Relaxed surfaces of Ni2ZnGe3 (C2221)

Miller indices refer to the conventional cell with roughly a = 10.8 Å, b = 5.7 Å, c = 5.7 Å. A slab's termination, or an adsorbate's site, needn't be the most stable one. Unless it was free, the lattice is the bulk crystal's, which may come from another functional.

A (111) slab (36 Ge, 24 Ni and 12 Zn atoms), relaxed in r2SCAN with the first 28 atoms held:
72
Lattice="6.1026 0 0 0.9079 15.0598 0 0 0 25.1956" pbc="T T F"
Ge 5.541 1.123 10.73
Ge 3.76 6.289 10.728
Ge 2.944 8.653 10.73
Ge 1.163 13.819 10.728
Zn 1.562 2.632 11.64
Zn 5.067 10.162 11.64
Zn 6.356 6.409 11.654
Zn 3.759 13.939 11.654
Ge 4.158 3.537 11.87
Ge 1.561 11.067 11.87
Ni 3.516 1.207 12.157
Ni 2.216 4.972 12.156
Ni 0.919 8.737 12.157
Ni 5.721 12.501 12.156
Ni 5.702 1.961 13.007
Ni 4.402 5.726 13.006
Ni 3.105 9.491 13.007
Ni 1.805 13.255 13.006
Ge 2.377 7.132 13.26
Ge 5.882 14.662 13.26
Ge 1.542 0.549 13.537
Ge 0.273 4.276 13.494
Ge 5.048 8.079 13.537
Ge 3.779 11.806 13.494
Ge 3.76 2.073 14.466
Ge 2.944 4.438 14.468
Ge 1.163 9.603 14.466
Ge 6.449 11.967 14.468
Ge 0.37 2.301 6.966
Ge 5.186 5.85 6.987
Ge 4.001 7.862 7.834
Ge 0.683 0 7.862
Zn 2.817 3.078 7.982
Zn 1.504 6.803 8.017
Zn 6.378 10.584 8.215
Zn 5.106 14.418 8.198
Ni 4.772 1.663 8.517
Ni 3.425 5.394 8.539
Ni 2.139 9.095 8.582
Ni 0.814 12.91 8.604
Ni 0.9 2.373 9.317
Ni 5.662 6.175 9.323
Ni 4.363 9.847 9.259
Ni 3.048 13.723 9.271
Ge 5.018 3.828 9.419
Ge 2.459 11.354 9.379
Ge 2.802 0.953 9.764
Ge 1.472 4.719 9.8
Ge 6.278 8.445 9.771
Ge 4.942 12.226 9.778
Zn 0.292 2.242 15.359
Zn 5.107 5.977 15.392
Zn 3.802 9.685 15.356
Zn 2.564 13.518 15.36
Ge 1.555 6.853 15.699
Ge 5.044 14.383 15.726
Ni 0.997 4.52 15.783
Ni 5.774 8.346 15.809
Ni 2.224 0.817 15.858
Ni 4.467 12.01 15.861
Ni 4.441 1.6 16.694
Ni 6.712 12.804 16.675
Ni 3.152 5.312 16.752
Ni 1.855 9.012 16.753
Ge 0.234 0.108 16.95
Ge 2.453 11.311 16.963
Ge 5.096 3.915 17.144
Ge 3.837 7.625 17.145
Ge 2.42 2.743 17.252
Ge 5.824 10.615 17.252
Ge 1.244 4.714 18.218
Ge 6.106 8.358 18.271

A (111) slab (18 Ge, 12 Ni and 6 Zn atoms), relaxed in r2SCAN with the first 12 atoms held:
36
Lattice="6.1026 0 0 -2.5974 7.5299 0 0 0 24.2652" pbc="T T F"
Ge 5.541 1.123 10.73
Ge 3.76 6.289 10.728
Zn 1.562 2.632 11.64
Zn 0.254 6.409 11.654
Ge 4.158 3.537 11.87
Ni 3.516 1.207 12.157
Ni 2.216 4.972 12.156
Ni -0.4 1.961 13.007
Ni -1.701 5.726 13.006
Ge 2.377 7.132 13.26
Ge 1.542 0.549 13.537
Ge 0.273 4.276 13.494
Ge 0.212 2.568 6.99
Ge -0.858 5.579 7.012
Ge 0.413 0.119 7.67
Zn 2.8 3.063 8.018
Zn 1.47 6.807 8.035
Ni 4.728 1.598 8.535
Ni 3.4 5.386 8.557
Ni 0.873 2.365 9.296
Ni -0.452 6.171 9.314
Ge -1.113 3.807 9.416
Ge 2.763 0.929 9.781
Ge 1.46 4.715 9.826
Ge 3.783 2.091 14.441
Ge 2.995 4.448 14.448
Zn 0.329 2.222 15.313
Zn -0.892 6.01 15.344
Ge 1.558 6.864 15.764
Ni 2.259 0.842 15.859
Ni 1.029 4.51 15.856
Ni 4.494 1.596 16.665
Ni 3.257 5.297 16.652
Ge 0.288 0.103 16.936
Ge 2.518 2.98 16.927
Ge -0.958 3.88 16.964

A (110) slab (18 Ge, 12 Ni and 6 Zn atoms), relaxed in r2SCAN:
36
Lattice="5.6342 0 0 0 6.1026 0 0 0 28.0824" pbc="T T F"
Ge 1.696 1.488 6.949
Ni 0.157 5.886 7.449
Ge 1.38 3.915 7.812
Zn 4.285 4.047 7.942
Ge 3.68 0.613 8.318
Ni 5.561 2.044 8.488
Ge 0.962 0.215 9.577
Ni 2.814 4.789 9.696
Zn 1.419 2.831 10.313
Ge 4.202 2.805 10.326
Ni 2.832 0.849 10.885
Ge 4.749 5.506 11.067
Ge 1.932 4.935 11.976
Ni 0.013 3.502 12.252
Ge 1.426 1.531 12.829
Zn 4.236 1.55 12.788
Ni 0.015 5.71 13.352
Ge 3.716 4.154 13.545
Ge 0.899 3.764 14.537
Ni 2.832 2.209 14.73
Zn 1.418 0.266 15.294
Ge 4.243 0.284 15.253
Ni 2.83 4.416 15.83
Ge 4.749 2.983 16.106
Ge 1.932 2.413 17.015
Ni 0.015 0.966 17.197
Ge 1.384 5.113 17.757
Zn 4.236 5.087 17.77
Ni 5.631 3.13 18.386
Ge 3.779 1.601 18.505
Ni 2.744 5.875 19.594
Ge 0.863 1.203 19.764
Zn 1.468 3.871 20.141
Ge 4.197 4.003 20.27
Ni 2.974 2.032 20.634
Ge 4.513 0.328 21.133

A (201) slab (18 Ge, 12 Ni and 6 Zn atoms), relaxed in r2SCAN with the first 12 atoms held:
36
Lattice="5.6304 0 0 -2.8152 7.8141 0 0 0 24.4671" pbc="T T F"
Ge 3.7 4.888 10.894
Ni 0 3.365 11.203
Ge 1.44 1.326 11.292
Zn 4.233 1.326 11.292
Ni 2.815 7.102 11.38
Ge 0.885 5.579 11.69
Ge -0.885 6.853 12.914
Zn 1.397 3.358 13.244
Ge 4.19 3.358 13.244
Ni 2.815 5.395 13.157
Ni 2.815 1.32 13.331
Ge 1.93 7.676 13.573
Ge 4.052 1.118 7.041
Ge -1.468 5.247 7.443
Ni 2.793 7.234 7.4
Ni 2.939 3.164 7.522
Zn 1.459 5.153 7.49
Ge 1.146 1.524 7.586
Ge -0.772 2.833 8.925
Ni 2.858 1.376 9.289
Zn -1.384 7.184 9.34
Ni -0.008 5.103 9.437
Ge 1.359 7.168 9.358
Ge 1.936 3.577 9.661
Ge 0.882 1.129 14.815
Zn -1.346 5.359 15.149
Ni -0.004 7.423 15.105
Ni -0.034 3.307 15.236
Ge 1.417 5.325 15.218
Ge 3.629 1.812 15.724
Ni 0.069 1.573 17.026
Ge 1.768 3.217 16.984
Zn 1.504 7.337 16.985
Ni 2.904 5.299 17.134
Ge -1.498 7.341 17.068
Ge -1.122 3.636 17.423

A (311) slab (24 Ge, 16 Ni and 8 Zn atoms), relaxed in r2SCAN with the first 24 atoms held:
48
Lattice="7.9653 0 0 -1.9954 8.0625 0 0 0 23.6834" pbc="T T F"
Ge 1.993 4.873 9.665
Zn 2.001 0.691 9.866
Zn 5.969 0.68 9.876
Ni 0 6.282 10.116
Ni 3.983 6.281 10.114
Ge -0.739 4.011 10.574
Ge 4.725 4.01 10.575
Ni 0.003 1.675 10.963
Ni 3.985 1.677 10.965
Ge 1.968 7.255 11.224
Ge 5.997 7.289 11.193
Ge 1.992 3.02 11.344
Ge 5.978 1.923 12.339
Zn 3.991 5.802 12.541
Zn -0.006 5.791 12.55
Ni 0.003 3.33 12.789
Ni 3.985 3.331 12.79
Ge 0.745 1.059 13.25
Ge 3.246 1.06 13.248
Ni 1.993 6.787 13.638
Ni 5.975 6.788 13.639
Ge 2.017 4.338 13.867
Ge 5.954 4.304 13.898
Ge 5.978 0.069 14.019
Ge -1.97 8.019 6.74
Ni 2.011 0.97 7.508
Ni 5.997 0.974 7.519
Zn 2.017 3.412 7.494
Zn 5.967 3.413 7.517
Ge 0.443 6.758 7.734
Ge 3.556 6.783 7.753
Ge 5.987 5.888 8.347
Ge 4.008 2.013 8.404
Ni 0.011 4.493 8.352
Ni 3.99 4.529 8.36
Ge 0.001 2.02 8.458
Zn 0.001 2.837 15.196
Zn 3.994 2.86 15.218
Ge 0 7.048 15.217
Ni 0.012 0.389 15.503
Ni 3.982 0.375 15.498
Ge 2.529 6.161 16.015
Ge 5.44 6.167 16.004
Ni 1.976 3.901 16.205
Ni 5.998 3.895 16.218
Ge 2.006 1.511 16.382
Ge 5.972 1.494 16.353
Ge -0.001 4.963 16.831

A (210) slab (36 Ge, 24 Ni and 12 Zn atoms), relaxed in r2SCAN:
72
Lattice="5.6342 0 0 0 15.6228 0 0 0 24.5299" pbc="T T F"
Ge 3.998 14.538 7.042
Ge 4.511 6.74 7.11
Ni 5.591 0.577 7.404
Ni 2.892 8.396 7.398
Ge 1.261 2.582 7.472
Zn 4.258 2.635 7.533
Ni 0.044 4.674 7.51
Ge 1.74 6.332 7.529
Ge 4.178 10.424 7.452
Zn 1.496 10.454 7.496
Ni 2.932 12.479 7.521
Ge 1.15 14.13 7.585
Ge 3.593 4.912 8.781
Ge 4.877 12.805 8.892
Ni 5.583 6.419 9.309
Ge 1.375 8.412 9.335
Ni 2.871 14.244 9.319
Zn 1.424 0.613 9.352
Ge 4.188 0.659 9.353
Ni 2.76 2.697 9.432
Zn 4.261 8.475 9.388
Ni 0.013 10.52 9.422
Ge 0.847 4.235 9.705
Ge 1.949 12.047 9.655
Ge 3.695 10.735 10.883
Ge 4.714 2.985 10.961
Ni 2.799 4.471 11.124
Ni 5.624 12.273 11.15
Zn 1.373 6.468 11.336
Ge 4.204 6.495 11.296
Ge 1.412 14.291 11.323
Zn 4.242 14.293 11.344
Ni 5.625 0.711 11.39
Ni 2.79 8.507 11.376
Ge 1.903 2.18 11.631
Ge 0.879 10.043 11.676
Ge 3.696 0.911 12.854
Ge 4.72 8.774 12.899
Ni 2.808 10.243 13.14
Ni 5.607 2.447 13.154
Ge 1.387 4.459 13.234
Zn 4.19 4.486 13.194
Zn 1.425 12.284 13.186
Ge 4.229 12.286 13.207
Ni 5.616 6.482 13.406
Ni 2.807 14.304 13.38
Ge 0.878 0.219 13.647
Ge 1.897 7.969 13.569
Ge 3.664 6.719 14.825
Ge 4.766 14.529 14.875
Ni 2.83 0.434 15.108
Zn 1.444 2.479 15.142
Ni 5.577 8.257 15.098
Ge 4.192 2.542 15.195
Ni 2.766 4.535 15.221
Ge 1.37 10.295 15.177
Zn 4.241 10.341 15.178
Ni 0.053 12.333 15.211
Ge 2.059 13.772 15.638
Ge 0.776 6.042 15.749
Ge 3.967 12.446 16.945
Zn 4.313 0.5 17.033
Ge 4.557 4.622 17.001
Ni 2.861 6.28 17.02
Zn 1.441 8.318 16.997
Ni 0.115 14.097 17.008
Ge 1.361 0.53 17.078
Ni 0.075 2.558 17.132
Ge 4.079 8.372 17.058
Ni 2.774 10.376 17.126
Ge 1.694 4.213 17.419
Ge 1.181 12.038 17.488

A (112) slab (30 Ge, 20 Ni and 10 Zn atoms), relaxed in r2SCAN with the first 19 atoms held:
60
Lattice="6.1026 0 0 0.9079 11.4702 0 0 0 25.9843" pbc="T T F"
Ni 4.402 8.901 10.964
Ge 0.255 1.573 11.08
Ni 3.516 4.353 11.633
Zn 2.851 1.988 11.916
Ge 6.376 7.69 11.898
Ni 5.702 5.343 12.191
Ge 2.944 8.16 12.765
Ni 4.813 0.792 12.859
Zn 5.067 9.882 13.134
Ge 1.561 10.813 13.056
Ge 4.975 3.195 13.199
Ge 1.542 4.18 13.153
Ni 0.897 1.782 13.418
Ge 3.76 5.924 13.534
Ni 0.919 8.704 14.087
Ge 2.871 0.571 14.351
Zn 6.356 6.339 14.37
Ni 3.105 9.694 14.645
Ge 5.541 1.041 15.219
Ge 6.37 10.377 7.265
Zn 3.007 5.012 7.509
Ni 5.713 8.14 7.538
Ge 2.737 11.084 7.644
Ge 0.614 2.113 8.107
Ni 4.826 3.514 8.145
Zn 4.087 1.092 8.164
Ge 5.205 5.931 8.166
Ge 1.535 6.963 8.246
Ge 3.708 8.744 8.537
Ni 0.965 4.472 8.568
Ni 6.014 0.045 9.317
Ge 2.885 3.238 9.481
Zn 6.389 9.129 9.626
Ni 2.151 0.955 9.706
Ge 5.567 3.83 10.363
Ni 2.261 7.883 10.391
Ge 4.209 6.44 10.472
Zn 1.573 5.558 10.695
Ge 2.436 10.306 10.69
Ge 4.989 11.303 10.736
Ni 2.248 5.168 15.247
Ge 4.084 3.697 15.491
Zn 1.547 2.764 15.552
Ge 2.428 7.58 15.642
Ge 5.063 8.55 15.61
Ni 4.428 6.127 15.959
Ge 1.228 10.284 15.974
Ni 3.559 1.567 16.46
Ge 0.508 4.867 16.852
Zn 3.761 10.647 16.917
Ni 5.615 2.759 17.138
Ni 2.214 6.361 17.558
Ni 5.824 9.565 17.628
Zn 5.832 7.128 17.717
Ge 1.522 1.56 17.885
Ge 3.947 4.83 17.953
Ge 4.901 0.441 18.207
Ni 1.755 10.812 18.237
Ge 1.788 8.495 18.346
Ge 3.639 2.476 18.949

A (101) slab (30 Ge, 20 Ni and 10 Zn atoms), relaxed in r2SCAN:
60
Lattice="5.6304 0 0 0 12.207 0 0 0 25.5882" pbc="T T F"
Ge 4.086 4.842 6.944
Ge 1.648 10.734 6.986
Ni 0.051 0.22 7.437
Ni 0.169 6.36 7.492
Zn 4.143 2.189 7.799
Ge 1.423 8.318 7.794
Ge 1.386 2.074 7.915
Zn 4.21 8.163 7.869
Ni 0.071 3.987 8.436
Ge 2.055 5.299 8.422
Ge 3.637 11.604 8.358
Ni 5.508 10.152 8.491
Ge 4.653 5.912 9.491
Ge 0.951 12.034 9.558
Ni 2.871 1.311 9.739
Ni 2.765 7.429 9.708
Zn 1.438 3.245 10.344
Ge 4.267 3.282 10.332
Zn 1.377 9.389 10.286
Ge 4.128 9.394 10.342
Ni 2.76 5.245 10.84
Ni 2.809 11.348 10.89
Ge 0.849 6.747 11
Ge 4.743 0.564 11.098
Ge 1.916 1.158 12.011
Ge 3.691 7.155 12.025
Ni 5.617 8.693 12.216
Ni 5.622 2.606 12.264
Ge 1.359 4.551 12.794
Zn 4.161 4.551 12.794
Ge 1.439 10.654 12.794
Zn 4.239 10.654 12.794
Ni 5.622 6.495 13.324
Ni 5.617 0.409 13.373
Ge 3.691 1.947 13.563
Ge 1.916 7.944 13.578
Ge 4.743 8.538 14.491
Ge 0.849 2.355 14.589
Ni 2.76 3.857 14.748
Ni 2.809 9.961 14.698
Zn 1.438 5.856 15.245
Ge 4.128 11.915 15.246
Ge 4.267 5.82 15.256
Zn 1.377 11.919 15.302
Ni 2.871 7.791 15.849
Ni 2.765 1.673 15.88
Ge 0.951 9.275 16.03
Ge 4.653 3.19 16.097
Ni 5.508 11.157 17.097
Ge 2.055 3.803 17.167
Ni 0.071 5.114 17.153
Ge 3.637 9.705 17.23
Zn 4.21 0.939 17.719
Ge 1.386 7.028 17.673
Ge 1.423 0.784 17.794
Zn 4.143 6.913 17.789
Ni 0.169 2.742 18.097
Ni 0.051 8.882 18.151
Ge 4.086 4.259 18.645
Ge 1.648 10.575 18.602

A (221) slab (30 Ge, 20 Ni and 10 Zn atoms), relaxed in r2SCAN with the first 22 atoms held:
60
Lattice="6.1026 0 0 -2.5974 12.3261 0 0 0 24.3581" pbc="T T F"
Ge -0.561 3.666 10.275
Ni -0.4 8.924 10.416
Zn 2.851 1.247 10.475
Ge 1.542 7.418 10.493
Ni 2.216 12.051 10.518
Ni 0.897 0.185 11.557
Zn 1.562 4.827 11.6
Ge 0.273 10.982 11.582
Ni 3.516 3.313 11.66
Ge 3.76 8.589 11.84
Ge 4.158 5.62 12.094
Ge 4.975 1.449 12.225
Ge 2.944 10.841 12.559
Ni -0.4 3.773 12.699
Ge 1.542 2.267 12.777
Ni 2.216 6.9 12.801
Zn 0.254 8.422 12.759
Ni 4.402 7.361 13.84
Ge 0.273 5.831 13.866
Ni 0.919 10.488 13.944
Zn -1.035 12.002 13.884
Ge 3.76 3.438 14.123
Ge 0.238 6.43 7.246
Ge 2.399 8.709 7.24
Ni 0.784 10.439 7.179
Ni -0.147 1.124 7.338
Zn 4.128 2.7 7.387
Ge 0.517 3.469 7.515
Ge -1.091 11.803 7.493
Ge -0.637 8.798 7.919
Zn 2.82 6.328 8.134
Ge 3.987 0.195 8.21
Ni 2.072 1.805 8.164
Ni 4.8 4.844 8.293
Ge 2.817 3.855 9.31
Ni 0.893 5.321 9.302
Ni 3.514 8.449 9.361
Zn 1.571 9.974 9.437
Ge 0.232 1.379 9.631
Ge -1.929 10.79 9.675
Ge -1.08 6.636 9.871
Ge 4.099 0.396 14.376
Ge 2.347 8.632 14.577
Ge 2.945 5.741 14.829
Ge -1.002 9.344 14.926
Zn 0.247 3.221 14.986
Ni 2.281 1.833 15.061
Ni 3.159 10.907 15.119
Ge 0.385 0.781 16.049
Ni 4.434 1.929 16.228
Ni 0.937 5.251 16.211
Zn -0.854 6.947 16.203
Ni 0.97 9.459 16.285
Zn -0.938 11.007 16.748
Ge 2.389 3.489 16.913
Ge 1.685 11.627 16.946
Ge 5.08 4.199 17.015
Ni 3.283 5.668 17.092
Ge 1.708 7.392 17.05
Ge 2.471 1.097 17.72

A (110) slab (12 Ge, 8 Ni and 4 Zn atoms), relaxed in RPBE:
24
Lattice="5.7504 0 0 0 6.2405 0 0 0 23.2902" pbc="T T F"
Ge 1.73 1.515 6.954
Ni 0.146 6.023 7.492
Ge 1.442 4.037 7.809
Zn 4.337 4.13 7.925
Ge 3.756 0.672 8.388
Ni 5.69 2.121 8.507
Ge 0.991 0.243 9.646
Ni 2.893 4.92 9.771
Zn 1.466 2.937 10.347
Ge 4.299 2.882 10.405
Ni 2.899 0.896 10.964
Ge 4.852 5.679 11.163
Ge 1.977 5.075 12.127
Ni 0.023 3.618 12.327
Ge 1.423 1.632 12.885
Zn 4.341 1.577 12.943
Ni 0.018 5.835 13.519
Ge 3.866 4.271 13.645
Ni 2.815 2.393 14.783
Ge 0.881 3.842 14.902
Zn 1.462 0.384 15.365
Ge 4.317 0.477 15.481
Ni 3.021 4.732 15.798
Ge 4.606 2.999 16.336

A (110) slab with CO added as an adsorbate (1 C, 12 Ge, 8 Ni, 1 O and 4 Zn atoms), relaxed in RPBE with the first 14 atoms held:
26
Lattice="5.7504 0 0 0 6.2405 0 0 0 23.2902" pbc="T T F"
Ge 1.73 1.515 5.704
Ni 0.146 6.023 6.242
Ge 1.442 4.037 6.559
Zn 4.337 4.13 6.675
Ge 3.756 0.672 7.138
Ni 5.69 2.121 7.257
Ge 0.991 0.243 8.396
Ni 2.893 4.92 8.521
Zn 1.466 2.937 9.097
Ge 4.299 2.882 9.155
Ni 2.899 0.896 9.714
Ge 4.852 5.679 9.913
Ge 1.977 5.075 10.877
Ni 0.023 3.618 11.077
Ge 1.431 1.62 11.604
Zn 4.375 1.576 11.668
Ni 0.043 5.82 12.247
Ge 3.846 4.325 12.473
Ni 2.846 2.369 13.469
Ge 0.913 3.789 13.604
Zn 1.589 0.301 14.009
Ge 4.349 0.385 14.167
Ni 2.994 4.63 14.809
Ge 4.673 2.852 14.974
C 2.463 4.739 16.507
O 2.151 4.819 17.619
